Relaxed point defects in Si3N4 (P63/m)

Each is one defect in a periodic cell, named by the atoms that it adds and removes. Nearby atoms may have rearranged, and its site needn't be the most stable one. Unless it was free, the lattice is the bulk crystal's, which may come from another functional.

Ga in place of one Si atom (GaN48Si35, charge -1), relaxed in r2SCAN:
84
Lattice="3.8028 -6.5866 5.8114 -7.6056 0 5.8114 -3.8028 -6.5866 -5.8114" pbc="T T T"
N -2.789 -8.751 -2.178
N -6.238 -6.41 -2.16
N -2.407 -4.594 -2.183
N -1.093 -11.027 -0.853
Si -3.583 -9.275 -0.724
N -5.173 -8.564 -0.723
N -8.993 -6.804 -0.738
N -1.439 -6.771 -0.732
Si -6.21 -5.44 -0.725
Si -1.586 -5.051 -0.732
N -4.795 -4.44 -0.694
N -1.374 -1.96 -0.735
Ga -0.245 -10.496 0.727
N -7.6 -8.783 0.717
N -2.776 -8.765 0.727
N 0.013 -8.645 0.732
Si -6.008 -8.11 0.729
Si -8.978 -7.732 0.727
Si -1.382 -7.711 0.729
N -6.192 -6.386 0.734
N -2.405 -4.592 0.732
Si -3.999 -3.916 0.736
N -3.8 -2.198 0.727
Si -2.21 -1.51 0.722
Si -2.442 -12.03 2.201
Si -5.408 -11.659 2.179
N -3.825 -10.987 2.167
Si -3.586 -9.276 2.178
N -5.174 -8.562 2.181
N -8.989 -6.802 2.193
N -1.449 -6.772 2.192
Si -6.211 -5.437 2.185
Si 1.394 -5.422 2.173
Si -9.175 -5.071 2.172
Si -1.583 -5.054 2.187
N -7.576 -4.393 2.206
N -4.803 -4.424 2.181
N 0.009 -4.381 2.184
Si -7.393 -2.678 2.18
Si 0.215 -2.664 2.181
N -1.373 -1.965 2.177
N -1.087 -11.037 2.306
N -6.226 -11.209 3.633
Si -7.823 -10.512 3.62
Si -0.218 -10.523 3.648
N -7.601 -8.789 3.634
N -2.789 -8.759 3.631
N -0.01 -8.799 3.643
Si -6.011 -8.114 3.64
Si 1.577 -8.119 3.615
Si -8.98 -7.745 3.643
Si -1.383 -7.747 3.626
N -6.186 -6.385 3.638
N 1.355 -6.404 3.603
N -2.423 -4.604 3.638
Si -4.007 -3.913 3.625
N -6.581 -2.173 3.631
N -3.799 -2.206 3.615
Si -2.211 -1.53 3.637
Si -5.174 -1.16 3.628
Si -5.373 -11.661 5.09
N -3.775 -10.981 5.06
Si -3.59 -9.267 5.082
N -5.165 -8.551 5.088
N -1.419 -6.798 5.084
Si -6.213 -5.419 5.082
Si 1.362 -5.443 5.057
Si -1.601 -5.073 5.088
N -7.596 -4.381 5.091
N -4.818 -4.394 5.068
N -0.021 -4.399 5.087
Si -7.393 -2.663 5.083
N -6.128 -11.241 6.537
N -2.777 -8.773 6.537
Si -6.013 -8.077 6.535
Si -1.381 -7.748 6.534
N 1.395 -6.378 6.534
N -6.144 -6.345 6.529
N -2.442 -4.63 6.534
Si -4.015 -3.91 6.524
N -6.586 -2.161 6.537
N -5.164 -8.547 7.985
N -1.413 -6.799 7.985
N -4.815 -4.4 7.966

Ga in place of one Si atom (GaN48Si35, charge +1), loosely relaxed in r2SCAN:
84
Lattice="3.8028 -6.5866 5.8114 -7.6056 0 5.8114 -3.8028 -6.5866 -5.8114" pbc="T T T"
N -2.803 -8.749 -2.176
N -6.252 -6.407 -2.16
N -2.414 -4.588 -2.178
N -1.099 -11.031 -0.847
Si -3.601 -9.264 -0.723
N -5.19 -8.563 -0.723
N -9.001 -6.801 -0.736
N -1.442 -6.766 -0.73
Si -6.214 -5.44 -0.725
Si -1.601 -5.046 -0.727
N -4.806 -4.434 -0.696
N -1.391 -1.961 -0.736
Ga -0.253 -10.519 0.729
N -7.612 -8.78 0.733
N -2.788 -8.762 0.728
N 0 -8.648 0.729
Si -6.017 -8.102 0.73
Si -8.994 -7.729 0.728
Si -1.419 -7.695 0.73
N -6.21 -6.38 0.735
N -2.414 -4.588 0.733
Si -4.01 -3.921 0.736
N -3.812 -2.197 0.713
Si -2.217 -1.507 0.723
Si -2.451 -12.035 2.202
Si -5.424 -11.661 2.176
N -3.834 -10.981 2.168
Si -3.602 -9.262 2.18
N -5.192 -8.559 2.183
N -9 -6.799 2.193
N -1.445 -6.767 2.189
Si -6.211 -5.436 2.186
Si 1.387 -5.418 2.178
Si -9.18 -5.07 2.184
Si -1.598 -5.047 2.188
N -7.583 -4.388 2.216
N -4.813 -4.419 2.182
N 0 -4.375 2.184
Si -7.398 -2.668 2.182
Si 0.201 -2.651 2.18
N -1.389 -1.966 2.177
N -1.093 -11.043 2.303
N -6.231 -11.201 3.632
Si -7.829 -10.525 3.623
Si -0.227 -10.533 3.648
N -2.802 -8.751 3.628
N -0.022 -8.797 3.614
Si -6.011 -8.102 3.64
Si 1.576 -8.11 3.617
Si -9.008 -7.735 3.645
Si -1.405 -7.737 3.627
N -6.201 -6.38 3.641
N 1.341 -6.4 3.605
N -2.431 -4.601 3.637
Si -4.017 -3.915 3.627
N -6.595 -2.163 3.632
N -3.813 -2.203 3.614
Si -2.22 -1.525 3.637
Si -5.19 -1.152 3.625
N -7.615 -8.785 3.667
Si -5.378 -11.66 5.081
N -3.781 -10.975 5.052
Si -3.596 -9.257 5.081
N -5.18 -8.555 5.088
N -1.421 -6.795 5.083
Si -6.215 -5.416 5.081
Si 1.35 -5.446 5.062
Si -1.617 -5.072 5.088
N -7.605 -4.375 5.092
N -4.828 -4.388 5.071
N -0.03 -4.394 5.092
Si -7.404 -2.648 5.083
N -6.119 -11.227 6.538
N -2.792 -8.769 6.537
Si -6 -8.063 6.535
Si -1.396 -7.742 6.533
N 1.381 -6.377 6.536
N -6.161 -6.341 6.532
N -2.451 -4.624 6.535
Si -4.024 -3.913 6.526
N -6.599 -2.155 6.537
N -5.181 -8.553 7.984
N -1.418 -6.796 7.982
N -4.825 -4.394 7.971

Ga in place of one Si atom (GaN48Si35, atomic moments summing to 0.7 μB), loosely relaxed in r2SCAN:
84
Lattice="3.8028 -6.5866 5.8114 -7.6056 0 5.8114 -3.8028 -6.5866 -5.8114" pbc="T T T"
N -2.795 -8.75 -2.177
N -6.229 -6.41 -2.161
N -2.407 -4.601 -2.184
N -1.096 -11.032 -0.846
Si -3.595 -9.278 -0.727
N -5.18 -8.567 -0.721
N -8.992 -6.808 -0.732
N -1.43 -6.767 -0.727
Si -6.21 -5.443 -0.725
Si -1.582 -5.038 -0.73
N -4.799 -4.431 -0.703
N -1.382 -1.965 -0.741
Ga -0.24 -10.565 0.727
N -2.786 -8.767 0.729
N 0.015 -8.655 0.724
Si -6.007 -8.108 0.733
Si -8.983 -7.735 0.73
Si -1.438 -7.688 0.727
N -6.185 -6.387 0.734
N -2.409 -4.596 0.729
Si -4.001 -3.917 0.731
N -3.802 -2.197 0.693
Si -2.211 -1.51 0.719
N -7.6 -8.782 0.751
Si -2.45 -12.037 2.2
Si -5.409 -11.664 2.179
N -3.827 -10.989 2.171
Si -3.594 -9.283 2.183
N -5.181 -8.565 2.189
N -8.986 -6.807 2.198
N -1.434 -6.769 2.183
Si -6.205 -5.435 2.182
Si 1.388 -5.411 2.178
Si -9.162 -5.074 2.177
Si -1.583 -5.041 2.185
N -7.571 -4.394 2.204
N -4.803 -4.418 2.178
N 0.007 -4.375 2.182
Si -7.38 -2.684 2.181
Si 0.208 -2.659 2.177
N -1.381 -1.969 2.174
N -1.092 -11.04 2.298
N -6.224 -11.209 3.636
Si -7.819 -10.531 3.628
Si -0.216 -10.541 3.639
N -2.793 -8.756 3.63
N -0.01 -8.796 3.555
Si -5.996 -8.101 3.644
Si 1.593 -8.107 3.613
Si -9.001 -7.738 3.646
Si -1.4 -7.738 3.621
N -6.182 -6.381 3.64
N 1.363 -6.399 3.602
N -2.426 -4.612 3.635
Si -4.007 -3.912 3.626
N -6.585 -2.167 3.632
N -3.801 -2.205 3.618
Si -2.213 -1.53 3.636
Si -5.176 -1.158 3.629
N -7.602 -8.786 3.719
Si -5.365 -11.666 5.088
N -3.773 -10.983 5.064
Si -3.579 -9.276 5.085
N -5.16 -8.553 5.09
N -1.414 -6.802 5.076
Si -6.212 -5.409 5.078
Si 1.351 -5.445 5.062
Si -1.603 -5.074 5.087
N -7.594 -4.377 5.091
N -4.817 -4.391 5.074
N -0.024 -4.399 5.087
Si -7.394 -2.66 5.082
N -6.114 -11.239 6.54
N -2.778 -8.768 6.537
Si -5.952 -8.046 6.535
Si -1.382 -7.744 6.532
N 1.395 -6.381 6.533
N -6.152 -6.339 6.531
N -2.442 -4.634 6.535
Si -4.01 -3.91 6.529
N -6.591 -2.158 6.537
N -5.162 -8.552 7.983
N -1.412 -6.801 7.985
N -4.816 -4.395 7.973
